Relaxed point defects in Ti5TaN6 (C2/m)

Each is one defect in a periodic cell, named by the atoms that it adds and removes. Nearby atoms may have rearranged, and its site needn't be the most stable one. Unless it was free, the lattice is the bulk crystal's, which may come from another functional.

S in place of one N atom (N47STa8Ti40), relaxed in r2SCAN:
96
Lattice="3.4917 0 -9.8411 -10.4436 0 -0.0136 5.2218 9.0484 0.0068" pbc="T T T"
Ti -1.741 0 -9.839
Ti 3.485 0 -9.826
Ti -4.33 4.532 -9.83
Ti 0.891 4.516 -9.823
N -3.378 0 -8.694
N 1.71 3.057 -8.673
N -3.512 5.991 -8.68
N 1.755 0 -8.635
N -6.086 1.518 -8.636
N -0.859 1.526 -8.626
N -3.471 2.991 -8.63
N -0.854 4.532 -8.632
N 4.368 4.516 -8.625
N 1.75 6.057 -8.623
N -0.864 7.53 -8.629
N 4.362 7.522 -8.62
Ta -5.039 0 -7.506
Ti 2.536 1.663 -7.502
Ti -2.686 7.385 -7.509
Ta 0.016 0 -7.384
Ti -2.591 1.493 -7.388
Ti -5.213 3.002 -7.399
Ti 0.016 3.028 -7.388
Ta -2.614 4.517 -7.394
Ta 2.608 4.532 -7.387
Ti 0.009 6.046 -7.393
Ti 5.237 6.021 -7.382
Ti 2.631 7.555 -7.381
N -4.332 1.529 -6.155
N -1.728 3.009 -6.156
S -6.992 0 -6.139
N -1.743 0 -6.137
N 0.872 1.525 -6.145
N 3.499 3.022 -6.14
N -4.357 4.523 -6.143
N 0.865 4.526 -6.136
N -1.723 6.026 -6.147
N 3.494 6.039 -6.149
N 0.89 7.519 -6.149
N 6.094 7.524 -6.138
Ti -3.487 0 -4.936
Ti -0.885 1.538 -4.927
Ti -3.471 3.002 -4.923
Ti 1.745 2.975 -4.913
Ti -6.073 4.536 -4.925
Ti -0.851 4.512 -4.918
Ti 1.75 6.047 -4.916
Ti -3.477 6.073 -4.919
Ti 4.337 7.51 -4.92
Ti 1.552 0 -4.784
Ti -6.006 1.675 -4.815
Ti -0.784 7.374 -4.808
N -5.197 0 -3.712
N -0.051 0 -3.667
N -7.841 1.52 -3.697
N -2.62 1.524 -3.693
N -0.008 2.991 -3.691
N -5.195 3.052 -3.664
N -2.587 4.533 -3.707
N 2.634 4.515 -3.701
N 0.026 5.997 -3.657
N -5.23 6.057 -3.698
N -2.619 7.529 -3.69
N 2.602 7.524 -3.686
Ta -6.953 0 -2.482
Ta -1.732 0 -2.468
Ti -4.345 1.506 -2.466
Ti -6.956 3.018 -2.467
Ti -1.738 3.026 -2.454
Ta -4.354 4.525 -2.48
Ta 0.868 4.523 -2.473
Ti -1.734 6.03 -2.46
Ti -4.352 7.541 -2.452
Ti 0.877 7.542 -2.459
Ti 0.869 1.508 -2.445
Ti 3.484 6.022 -2.447
N -8.713 0 -1.228
N -3.493 0 -1.22
N -6.076 1.52 -1.242
N -0.869 1.518 -1.222
N -3.474 3.017 -1.233
N 1.751 3.011 -1.22
N -6.101 4.523 -1.223
N -0.88 4.526 -1.216
N -3.471 6.037 -1.227
N 1.748 6.032 -1.226
N -0.855 7.529 -1.235
N 4.352 7.531 -1.215
Ti -7.826 1.529 -0.016
Ti -2.615 1.541 -0.008
Ti -5.219 2.996 -0.017
Ti -0.006 2.989 -0.004
Ti -5.228 6.06 -0.011
Ti 0.003 6.053 -0.01
Ti -2.604 7.52 -0.009
Ti 2.607 7.507 -0.001
